Relaxed structures from a DFT study of these cases:
- F in place of one Si atom in the top plane of the Si-terminated NiSi2(111) surface
- F in place of one Si atom 3.0 Å below the Si-terminated NiSi2(111) surface
- F in place of one Si atom 4.6 Å below the Si-terminated NiSi2(111) surface

They can include metastable forms, forms that only their symmetry keeps from distorting, and reference structures, such as a clean host or a free molecule. Many lattices were held, and may come from another functional. Learned potentials proposed many of the starting structures, and made any amorphous part.

A slab (1 F, 16 Ni and 31 Si atoms), relaxed in rev-vdW-DF2 with the first 16 atoms held:
48
Lattice="7.6835 0 0 -3.8417 6.6541 0 0 0 24.5" pbc="T T F"
Si 0 2.218 5.5
Si 3.842 2.218 5.5
Si -1.921 5.545 5.5
Si 1.921 5.545 5.5
Ni 1.921 1.109 6.284
Ni 5.763 1.109 6.284
Ni 0 4.436 6.284
Ni 3.842 4.436 6.284
Si 0 0 7.068
Si 3.842 0 7.068
Si -1.921 3.327 7.068
Si 1.921 3.327 7.068
Si 1.921 1.109 8.637
Si 5.763 1.109 8.637
Si 0 4.436 8.637
Si 3.842 4.436 8.637
Ni 0 -0.001 9.432
Ni 3.842 0.003 9.397
Ni 1.92 3.324 9.428
Ni 5.763 3.324 9.428
Si 0 2.219 10.246
Si 3.842 2.209 10.233
Si -1.909 5.546 10.23
Si 1.909 5.546 10.23
Si 0 0.007 11.796
Si -1.914 3.325 11.802
Si 1.913 3.325 11.802
Si 0 6.649 11.762
Ni 0 2.224 12.593
Ni 3.842 2.203 12.566
Ni -1.902 5.551 12.562
Ni 1.901 5.551 12.563
Si 3.842 4.46 13.303
Si 1.908 1.104 13.399
Si 5.775 1.103 13.399
Si 0 4.429 13.425
Si 3.842 2.269 14.909
Si -1.883 5.535 14.989
Si 1.885 5.535 14.989
Si 0 2.168 15.064
Ni 3.842 4.472 15.538
Ni 2.076 1.116 15.665
Ni 5.608 1.116 15.665
Ni 0.001 4.324 15.722
Si 2.022 3.376 16.403
Si 5.662 3.376 16.403
F 0.002 1.043 16.5
Si 0.001 6.527 16.486

A slab (1 F, 16 Ni and 31 Si atoms), relaxed in rev-vdW-DF2 with the first 16 atoms held:
48
Lattice="7.6835 0 0 -3.8417 6.6541 0 0 0 24.5" pbc="T T F"
Si 0 2.218 5.5
Si 3.842 2.218 5.5
Si -1.921 5.545 5.5
Si 1.921 5.545 5.5
Ni 1.921 1.109 6.284
Ni 5.763 1.109 6.284
Ni 0 4.436 6.284
Ni 3.842 4.436 6.284
Si 0 0 7.068
Si 3.842 0 7.068
Si -1.921 3.327 7.068
Si 1.921 3.327 7.068
Si 1.921 1.109 8.637
Si 5.763 1.109 8.637
Si 0 4.436 8.637
Si 3.842 4.436 8.637
Ni 3.841 0.001 9.416
Ni -1.922 3.327 9.421
Ni 1.923 3.329 9.409
Ni 3.841 6.651 9.409
Si 0 2.218 10.227
Si 3.845 2.221 10.24
Si -1.922 5.54 10.241
Si 1.921 5.546 10.218
Si -1.917 3.325 11.829
Si 1.928 3.339 11.797
Si 3.837 6.643 11.797
Si 0.009 6.65 11.801
Ni 0.009 2.213 12.524
Ni 3.848 2.219 12.549
Ni 1.922 5.546 12.511
Ni -1.916 5.54 12.55
Si 1.929 1.104 13.344
Si 5.77 1.065 13.39
Si 0.044 4.452 13.389
Si 3.802 4.461 13.423
Si -0.025 2.231 14.908
Si 3.823 2.206 14.962
Si -1.92 5.567 14.963
Ni 1.882 1.132 15.619
Ni 5.749 1.142 15.654
Ni -0.036 4.43 15.652
Ni 3.882 4.413 15.688
Si 1.906 3.361 16.279
Si 3.807 6.649 16.28
Si -1.91 3.321 16.445
Si 0.038 6.633 16.445
F 3.668 0.092 18.063

A slab (1 F, 16 Ni and 31 Si atoms), relaxed in rev-vdW-DF2 with the first 16 atoms held:
48
Lattice="7.6835 0 0 -3.8417 6.6541 0 0 0 24.5" pbc="T T F"
Si 0 2.218 5.5
Si 3.842 2.218 5.5
Si -1.921 5.545 5.5
Si 1.921 5.545 5.5
Ni 1.921 1.109 6.284
Ni 5.763 1.109 6.284
Ni 0 4.436 6.284
Ni 3.842 4.436 6.284
Si 0 0 7.068
Si 3.842 0 7.068
Si -1.921 3.327 7.068
Si 1.921 3.327 7.068
Si 1.921 1.109 8.637
Si 5.763 1.109 8.637
Si 0 4.436 8.637
Si 3.842 4.436 8.637
Ni 0.001 0.001 9.416
Ni -1.92 3.328 9.42
Ni 1.918 3.329 9.41
Ni 0.001 6.651 9.409
Si -0.004 2.221 10.24
Si 3.842 2.219 10.226
Si -1.92 5.541 10.24
Si 1.921 5.545 10.22
Si 1.913 3.338 11.797
Si 5.759 3.326 11.828
Si 0.005 6.644 11.798
Si 3.832 6.649 11.802
Ni -0.008 2.217 12.55
Ni 3.834 2.215 12.522
Ni -1.925 5.54 12.549
Ni 1.919 5.544 12.512
Si 1.914 1.106 13.343
Si 5.754 1.065 13.388
Si 0.039 4.459 13.423
Si 3.8 4.453 13.388
Si 3.867 2.237 14.906
Si 0.021 2.211 14.965
Si -1.919 5.57 14.964
Ni 1.962 1.135 15.617
Ni 5.777 1.149 15.65
Ni -0.038 4.417 15.689
Ni 3.878 4.434 15.651
Si 3.88 0.001 16.282
Si 1.938 3.36 16.286
Si 5.753 3.325 16.447
Si 3.804 6.634 16.442
F 0.173 0.108 18.059

A slab (1 F, 16 Ni and 31 Si atoms), relaxed in rev-vdW-DF2 with the first 16 atoms held:
48
Lattice="7.6835 0 0 -3.8417 6.6541 0 0 0 24.5" pbc="T T F"
Si 0 2.218 5.5
Si 3.842 2.218 5.5
Si -1.921 5.545 5.5
Si 1.921 5.545 5.5
Ni 1.921 1.109 6.284
Ni 5.763 1.109 6.284
Ni 0 4.436 6.284
Ni 3.842 4.436 6.284
Si 0 0 7.068
Si 3.842 0 7.068
Si -1.921 3.327 7.068
Si 1.921 3.327 7.068
Si 1.921 1.109 8.637
Si 5.763 1.109 8.637
Si 0 4.436 8.637
Si 3.842 4.436 8.637
Ni 3.856 0.014 9.391
Ni 1.929 3.322 9.445
Ni 5.758 3.307 9.391
Ni -3.839 6.653 9.411
Si -1.904 5.535 10.168
Si -0.003 2.229 10.267
Si 3.839 2.22 10.283
Si 1.91 5.543 10.266
Si 3.805 0.012 11.77
Si 7.594 0.052 11.785
Si 5.734 3.353 11.771
Si 1.823 3.383 11.887
Ni -2.068 5.63 12.387
Ni -0.07 2.223 12.586
Ni 3.792 2.247 12.586
Ni 1.882 5.604 12.586
Si 1.855 1.143 13.345
Si 3.779 4.476 13.345
Si 5.735 1.125 13.403
F -0.931 4.974 13.92
Si 3.958 2.151 14.955
Si 0.124 2.267 14.984
Si 1.941 5.414 14.984
Si -1.651 5.39 15.416
Ni 2.074 1.003 15.649
Ni 4.011 4.357 15.649
Ni 5.871 1.047 15.719
Ni 0.229 4.305 16.24
Si -3.748 6.6 16.255
Si 2.157 3.191 16.517
Si -1.795 3.194 16.576
Si 0.179 6.613 16.576

A slab (1 F, 16 Ni and 31 Si atoms), relaxed in rev-vdW-DF2 with the first 16 atoms held:
48
Lattice="7.6835 0 0 -3.8417 6.6541 0 0 0 24.5" pbc="T T F"
Si 0 2.218 5.5
Si 3.842 2.218 5.5
Si -1.921 5.545 5.5
Si 1.921 5.545 5.5
Ni 1.921 1.109 6.284
Ni 5.763 1.109 6.284
Ni 0 4.436 6.284
Ni 3.842 4.436 6.284
Si 0 0 7.068
Si 3.842 0 7.068
Si -1.921 3.327 7.068
Si 1.921 3.327 7.068
Si 1.921 1.109 8.637
Si 5.763 1.109 8.637
Si 0 4.436 8.637
Si 3.842 4.436 8.637
Ni -0.001 0.013 9.373
Ni 1.931 3.329 9.421
Ni 5.752 3.33 9.42
Ni -0.001 6.652 9.475
Si 0 2.249 10.241
Si 3.84 2.251 10.293
Si -1.959 5.543 10.267
Si 1.964 5.539 10.266
Si 0.013 0.073 11.691
Si 3.885 0.013 11.757
Si 1.952 3.283 11.839
Si 5.725 3.276 11.836
Ni -0.004 2.185 12.546
Ni -2.192 5.503 12.595
Ni 2.201 5.514 12.587
Ni 3.837 2.07 12.652
F -0.02 5.246 12.737
Si 1.858 1.054 13.401
Si 5.821 1.054 13.404
Si 3.842 4.273 13.532
Si -0.002 2.288 14.892
Si 3.838 2.184 15.032
Si -1.965 5.524 14.983
Si 1.954 5.524 14.977
Ni 1.891 1.118 15.711
Ni 5.785 1.118 15.711
Ni -0.004 4.46 15.718
Ni 3.837 4.398 15.838
Si -1.873 3.332 16.438
Si 1.865 3.333 16.438
Si -0.003 6.637 16.414
Si 3.837 6.651 16.436

A slab (1 F, 16 Ni and 31 Si atoms), relaxed in rev-vdW-DF2 with the first 16 atoms held:
48
Lattice="7.6835 0 0 -3.8417 6.6541 0 0 0 24.5" pbc="T T F"
Si 0 2.218 5.5
Si 3.842 2.218 5.5
Si -1.921 5.545 5.5
Si 1.921 5.545 5.5
Ni 1.921 1.109 6.284
Ni 5.763 1.109 6.284
Ni 0 4.436 6.284
Ni 3.842 4.436 6.284
Si 0 0 7.068
Si 3.842 0 7.068
Si -1.921 3.327 7.068
Si 1.921 3.327 7.068
Si 1.921 1.109 8.637
Si 5.763 1.109 8.637
Si 0 4.436 8.637
Si 3.842 4.436 8.637
Ni 0.025 0.015 9.381
Ni 5.737 3.321 9.367
Ni 1.919 3.351 9.406
Ni 0.024 6.639 9.408
Si -0.031 2.216 10.235
Si 3.798 2.194 10.204
Si -1.943 5.531 10.267
Si 2.025 5.587 10.309
Si 5.62 3.218 11.682
Si 0.008 6.556 11.749
Si 1.853 3.348 11.776
F 0.68 0.503 12.523
Ni 3.695 2.133 12.543
Ni -0.179 2.43 12.587
Ni -1.723 5.235 12.633
Ni 1.905 5.531 12.637
Si 5.695 1.11 13.326
Si 3.848 4.389 13.312
Si 2.087 0.859 13.421
Si 0.147 4.411 13.55
Si 3.889 2.237 14.919
Si 0.02 2.271 14.972
Si -1.856 5.486 14.979
Si 1.974 5.567 14.986
Ni 1.94 1.108 15.631
Ni 5.788 1.137 15.691
Ni 3.885 4.425 15.682
Ni 0.057 4.465 15.856
Si 0.024 0 16.392
Si 3.87 0.044 16.443
Si 1.977 3.312 16.431
Si -1.885 3.324 16.472

A slab (1 F, 16 Ni and 31 Si atoms), relaxed in rev-vdW-DF2 with the first 16 atoms held:
48
Lattice="7.6835 0 0 -3.8417 6.6541 0 0 0 24.5" pbc="T T F"
Si 0 2.218 5.5
Si 3.842 2.218 5.5
Si -1.921 5.545 5.5
Si 1.921 5.545 5.5
Ni 1.921 1.109 6.284
Ni 5.763 1.109 6.284
Ni 0 4.436 6.284
Ni 3.842 4.436 6.284
Si 0 0 7.068
Si 3.842 0 7.068
Si -1.921 3.327 7.068
Si 1.921 3.327 7.068
Si 1.921 1.109 8.637
Si 5.763 1.109 8.637
Si 0 4.436 8.637
Si 3.842 4.436 8.637
Ni 3.841 6.538 9.304
Ni 3.841 0.003 9.404
Ni -1.901 3.298 9.44
Ni 1.902 3.298 9.439
Si -1.918 5.567 10.248
Si 1.918 5.567 10.248
Si 3.842 2.26 10.259
Si 0 2.574 10.481
F -0.002 0.949 11.015
Si 3.842 0.233 11.8
Si -1.937 3.566 11.861
Si 1.938 3.566 11.861
Ni 3.843 2.469 12.602
Ni -1.875 5.787 12.607
Ni 1.876 5.788 12.607
Ni 0.001 2.712 12.812
Si 3.842 4.768 13.317
Si 1.867 1.366 13.375
Si 5.818 1.366 13.376
Si 0.001 4.822 13.538
Si 3.843 2.467 14.929
Si -1.921 5.819 14.983
Si 1.923 5.819 14.984
Si 0.001 2.515 15.081
Ni 1.93 1.379 15.73
Ni 5.755 1.378 15.731
Ni 3.842 4.688 15.672
Ni 0.001 4.739 15.851
Si 0.001 0.258 16.427
Si -1.946 3.596 16.447
Si 1.948 3.596 16.447
Si 3.843 0.312 16.471
